Relaxed crystal structures

Cu3TaTe3Se (R3m), relaxed in r2SCAN:
{"group": "R3m", "cell": {"a": 8.282, "c": 10.338}, "sites": [["Ta", "3a", 0, 0, 0], ["Se", "3a", 0, 0, 0.2359], ["Cu", "9b", 0.8354, 0.1646, 0.1671], ["Te", "9b", 0.826, 0.174, 0.915]]}

Cu3NbTeSe3 (R3m), relaxed in r2SCAN:
{"group": "R3m", "cell": {"a": 8.19, "c": 9.767}, "sites": [["Nb", "3a", 0, 0, 0], ["Te", "3a", 0, 0, 0.2714], ["Cu", "9b", 0.8317, 0.1683, 0.1659], ["Se", "9b", 0.8377, 0.1623, 0.9157]]}
